Relaxed structures from a DFT study of the gas-phase abstraction Nb(CH3O)5 + H → Nb(CH3O)4(HCHO) + H2

They can include metastable forms and fragments. Learned potentials proposed many of the starting structures.

A free molecule (5 C, 14 H, 1 Nb and 5 O atoms, doublet), relaxed in ωB97X-D3(BJ):
25
pbc="F F F"
Nb 0.304 -0.103 -0.118
C -0.193 2.578 1.324
H 0.199 3.224 2.116
H -0.957 2.92 0.616
O 0.486 1.476 1.03
C 3.3 0.333 0.427
H 2.995 1.206 1.028
H 3.919 0.675 -0.42
H 3.902 -0.347 1.052
O 2.166 -0.351 -0.057
C -1.135 -0.611 2.559
H -0.701 -1.394 3.203
H -0.746 0.37 2.877
H -2.23 -0.618 2.69
O -0.822 -0.874 1.21
C -1.123 0.897 -2.622
H -2.213 0.977 -2.472
H -0.811 1.679 -3.334
H -0.894 -0.092 -3.054
O -0.448 1.083 -1.399
C -1.035 -2.644 -1.336
H -1.791 -2.393 -2.1
H -0.52 -3.569 -1.645
H -1.546 -2.818 -0.372
O -0.106 -1.604 -1.2

The reactants' complex (5 C, 16 H, 1 Nb and 5 O atoms, doublet), relaxed in ωB97X-D3(BJ):
27
pbc="F F F"
Nb 0.011 0.297 0.142
C -2.952 1.245 -0.123
H -2.78 1.519 -1.179
H -3.619 0.365 -0.089
H -3.455 2.082 0.39
O -1.729 0.969 0.5
C 0.544 0.943 -2.803
H 0.59 1.969 -3.208
H 0.102 0.287 -3.574
H 1.57 0.6 -2.589
O -0.254 0.928 -1.644
C 2.265 1.476 1.842
H 2.932 0.814 1.262
H 2.303 1.185 2.905
H 2.616 2.517 1.749
O 0.941 1.38 1.367
C 2.036 -1.815 -0.93
H 1.429 -2.622 -0.483
H 1.927 -1.859 -2.029
H 3.098 -1.984 -0.682
O 1.617 -0.574 -0.436
C -1.771 -1.96 1.17
H -1.568 -2.71 1.954
H -2.327 -2.454 0.354
H -2.401 -1.162 1.597
O -0.551 -1.447 0.689
H -0.573 0.01 3.851
